Relaxed structures: Im-3m Li(110) on C2/c Ta6S(100)

18 cells of Li(110) on 2 of Ta6S(100), with [2-21] along [010]; the film is strained by +0.9% and +0.4% in the plane and −0.3% along its normal. The learned potential PET-MAD placed the film on the substrate, for up to three pairs of terminations. DFT then relaxed up to 6 Å on each side of the interface, with the rest of the substrate held and the rest of the film rigid, and the same atoms of each slab alone.

The interface (Li90S16Ta96), relaxed in r2SCAN+rVV10:
202
Lattice="10.5127 0 0 0 14.7908 0 0 0 35.84" pbc="T T F"
Ta 4.526 1.657 6.836
Ta 9.783 1.657 6.836
Ta 0.736 9.05 6.836
Ta 5.992 9.05 6.836
Ta 1.833 0.396 6.999
Ta 7.09 0.396 6.999
Ta 3.429 7.788 6.999
Ta 8.685 7.788 6.999
S 3.033 5.347 7.114
S 8.289 5.347 7.114
S 2.228 12.743 7.117
S 7.484 12.743 7.117
Ta 1.788 3.217 7.512
Ta 7.044 3.217 7.512
Ta 3.472 10.611 7.514
Ta 8.729 10.611 7.514
Ta 0.867 6.418 8.038
Ta 6.123 6.418 8.038
Ta 4.397 13.814 8.037
Ta 9.653 13.814 8.037
Ta 4.508 3.817 8.663
Ta 9.764 3.817 8.663
Ta 0.75 11.213 8.663
Ta 6.007 11.213 8.663
Ta 0.51 1.297 9.315
Ta 5.766 1.297 9.315
Ta 3.142 1.381 9.267
Ta 8.398 1.381 9.267
Ta 4.747 8.695 9.312
Ta 10.004 8.695 9.312
Ta 2.116 8.775 9.269
Ta 7.372 8.775 9.269
Ta 3.387 6.262 9.616
Ta 8.643 6.262 9.616
Ta 1.871 13.66 9.615
Ta 7.128 13.66 9.615
Ta 1.804 3.774 10.327
Ta 7.06 3.774 10.327
Ta 3.45 11.169 10.33
Ta 8.706 11.169 10.33
S 4.773 4.695 10.941
S 10.029 4.695 10.941
S 0.485 12.09 10.939
S 5.742 12.09 10.939
Ta 0.909 6.734 10.98
Ta 6.165 6.734 10.98
Ta 4.347 14.127 10.982
Ta 9.604 14.127 10.982
Ta 4.395 2.384 11.561
Ta 9.651 2.384 11.561
Ta 0.86 9.779 11.562
Ta 6.116 9.779 11.562
Ta 1.853 0.997 11.86
Ta 7.109 0.997 11.86
Ta 3.404 8.392 11.86
Ta 8.66 8.392 11.86
Ta 3.404 5.668 12.763
Ta 8.66 5.668 12.763
Ta 1.853 13.063 12.763
Ta 7.109 13.063 12.763
Ta 0.857 4.298 13.094
Ta 6.1 4.302 13.095
Ta 4.399 11.696 13.088
Ta 9.666 11.7 13.098
Ta 0.941 7.328 13.64
Ta 6.185 7.329 13.647
Ta 4.316 14.73 13.64
Ta 9.578 14.719 13.642
S 0.479 1.967 13.696
S 5.733 1.976 13.698
S 4.773 9.365 13.69
S 10.04 9.369 13.695
Ta 8.712 2.918 14.342
Ta 7.057 10.32 14.341
Ta 3.453 2.923 14.357
Ta 1.8 10.317 14.354
Ta 1.863 0.384 14.987
Ta 7.116 0.396 14.984
Ta 3.385 7.782 14.989
Ta 8.651 7.787 14.965
Ta 2.124 5.302 15.425
Ta 7.372 5.31 15.399
Ta 4.739 5.382 15.387
Ta 10.006 5.381 15.357
Ta 3.126 12.708 15.409
Ta 8.393 12.703 15.415
Ta 0.505 12.777 15.4
Ta 5.762 12.779 15.351
Ta 0.75 2.887 15.981
Ta 5.99 2.895 15.992
Ta 4.509 10.289 15.963
Ta 9.789 10.297 15.982
Ta 4.408 0.307 16.591
Ta 9.626 0.304 16.555
Ta 0.871 7.695 16.587
Ta 6.092 7.709 16.6
Ta 8.741 3.506 17.211
Ta 7.02 10.897 17.209
S 2.223 1.307 17.328
Ta 3.503 3.528 17.305
S 3.094 8.698 17.338
S 8.303 8.72 17.288
Ta 1.771 10.916 17.273
S 7.442 1.309 17.353
Ta 8.689 6.344 17.712
Ta 3.391 6.301 17.813
Ta 1.819 13.714 17.801
Ta 7.068 13.704 17.752
Ta 0.756 5.069 17.906
Ta 6.047 5.137 17.896
Ta 4.488 12.495 17.864
Ta 9.672 12.571 17.981
Li 0.612 2.034 18.849
Li 9.825 9.483 18.84
Li 4.604 9.769 18.907
Li 6.066 2.293 19.036
Li 8.673 0.787 19.34
Li 7.429 8.534 19.445
Li 2.014 8.559 19.393
Li 3.209 1.265 19.465
Li 5.267 7.249 19.771
Li 5.094 14.329 19.843
Li 9.428 3.817 19.931
Li 0.057 6.841 19.931
Li 0.691 11.268 19.95
Li 6.722 11.683 19.877
Li 2.092 4.176 20.148
Li 4.557 4.487 20.108
Li 7.656 5.602 20.243
Li 3.018 12.12 20.163
Li 0.558 14.205 20.541
Li 8.44 13.32 21.153
Li 2.68 6.466 21.524
Li 8.991 10.571 21.736
Li 3.447 9.44 21.828
Li 7.073 3.622 21.937
Li 6.407 0.549 22.024
Li 1.385 2.254 21.973
Li 4.28 2.665 22.031
Li 6.289 9.478 21.968
Li 3.072 14.547 22.038
Li 9.189 1.6 22.075
Li 8.453 7.416 22.072
Li 0.593 8.671 22.061
Li 5.069 12.263 22.095
Li 10.421 4.972 22.153
Li 5.581 6.332 22.259
Li 1.436 11.703 22.441
Li 0.756 0.746 24.454
Li 3.677 1.567 24.454
Li 6.597 2.389 24.454
Li 9.517 3.211 24.454
Li 1.924 4.033 24.454
Li 4.845 4.854 24.454
Li 7.765 5.676 24.454
Li 0.172 6.498 24.454
Li 3.093 7.319 24.454
Li 6.013 8.141 24.454
Li 8.933 8.963 24.454
Li 1.34 9.785 24.454
Li 4.261 10.606 24.454
Li 7.181 11.428 24.454
Li 10.101 12.25 24.454
Li 2.509 13.071 24.454
Li 5.429 13.893 24.454
Li 8.349 14.715 24.454
Li 6.012 0.751 26.866
Li 8.932 1.573 26.866
Li 1.34 2.395 26.866
Li 4.26 3.217 26.866
Li 7.18 4.038 26.866
Li 10.1 4.86 26.866
Li 2.508 5.682 26.866
Li 5.428 6.503 26.866
Li 8.348 7.325 26.866
Li 0.756 8.147 26.866
Li 3.676 8.969 26.866
Li 6.596 9.79 26.866
Li 9.516 10.612 26.866
Li 1.924 11.434 26.866
Li 4.844 12.255 26.866
Li 7.764 13.077 26.866
Li 0.172 13.899 26.866
Li 3.092 14.72 26.866
Li 0.74 0.763 29.222
Li 3.66 1.584 29.222
Li 6.58 2.406 29.222
Li 9.501 3.228 29.222
Li 1.908 4.049 29.222
Li 4.828 4.871 29.222
Li 7.748 5.693 29.222
Li 0.156 6.515 29.222
Li 3.076 7.336 29.222
Li 5.996 8.158 29.222
Li 8.916 8.98 29.222
Li 1.324 9.801 29.222
Li 4.244 10.623 29.222
Li 7.164 11.445 29.222
Li 10.085 12.266 29.222
Li 2.492 13.088 29.222
Li 5.412 13.91 29.222
Li 8.332 14.732 29.222

The strained slab of Im-3m Li(110) alone (Li90), relaxed in r2SCAN+rVV10:
90
Lattice="10.5127 0 0 0 14.7908 0 0 0 23.04" pbc="T T F"
Li 0.776 0.732 6.755
Li 3.696 1.554 6.755
Li 6.616 2.375 6.755
Li 9.536 3.197 6.755
Li 1.944 4.019 6.755
Li 4.864 4.84 6.755
Li 7.784 5.662 6.755
Li 0.192 6.484 6.755
Li 3.112 7.306 6.755
Li 6.032 8.127 6.755
Li 8.952 8.949 6.755
Li 1.36 9.771 6.755
Li 4.28 10.592 6.755
Li 7.2 11.414 6.755
Li 10.12 12.236 6.755
Li 2.528 13.058 6.755
Li 5.448 13.879 6.755
Li 8.368 14.701 6.755
Li 6.047 0.721 9.11
Li 8.967 1.543 9.11
Li 1.375 2.364 9.11
Li 4.295 3.186 9.11
Li 7.215 4.008 9.11
Li 10.135 4.83 9.11
Li 2.543 5.651 9.11
Li 5.463 6.473 9.11
Li 8.383 7.295 9.11
Li 0.791 8.116 9.11
Li 3.711 8.938 9.11
Li 6.631 9.76 9.11
Li 9.551 10.582 9.11
Li 1.959 11.403 9.11
Li 4.879 12.225 9.11
Li 7.799 13.047 9.11
Li 0.207 13.868 9.11
Li 3.127 14.69 9.11
Li 0.793 0.714 11.517
Li 3.714 1.536 11.517
Li 6.634 2.357 11.517
Li 9.554 3.179 11.517
Li 1.961 4.001 11.517
Li 4.882 4.823 11.517
Li 7.802 5.644 11.517
Li 0.209 6.466 11.517
Li 3.13 7.288 11.517
Li 6.05 8.109 11.517
Li 8.97 8.931 11.517
Li 1.377 9.753 11.517
Li 4.298 10.575 11.517
Li 7.218 11.396 11.517
Li 10.138 12.218 11.517
Li 2.546 13.04 11.517
Li 5.466 13.861 11.517
Li 8.386 14.683 11.517
Li 6.049 0.72 13.928
Li 8.969 1.541 13.928
Li 1.377 2.363 13.928
Li 4.297 3.185 13.928
Li 7.217 4.006 13.928
Li 10.137 4.828 13.928
Li 2.545 5.65 13.928
Li 5.465 6.472 13.928
Li 8.385 7.293 13.928
Li 0.793 8.115 13.928
Li 3.713 8.937 13.928
Li 6.633 9.758 13.928
Li 9.553 10.58 13.928
Li 1.961 11.402 13.928
Li 4.881 12.224 13.928
Li 7.801 13.045 13.928
Li 0.209 13.867 13.928
Li 3.129 14.689 13.928
Li 0.777 0.731 16.285
Li 3.697 1.552 16.285
Li 6.617 2.374 16.285
Li 9.537 3.196 16.285
Li 1.945 4.018 16.285
Li 4.865 4.839 16.285
Li 7.785 5.661 16.285
Li 0.193 6.483 16.285
Li 3.113 7.304 16.285
Li 6.033 8.126 16.285
Li 8.953 8.948 16.285
Li 1.361 9.77 16.285
Li 4.281 10.591 16.285
Li 7.201 11.413 16.285
Li 10.121 12.235 16.285
Li 2.529 13.056 16.285
Li 5.449 13.878 16.285
Li 8.369 14.7 16.285
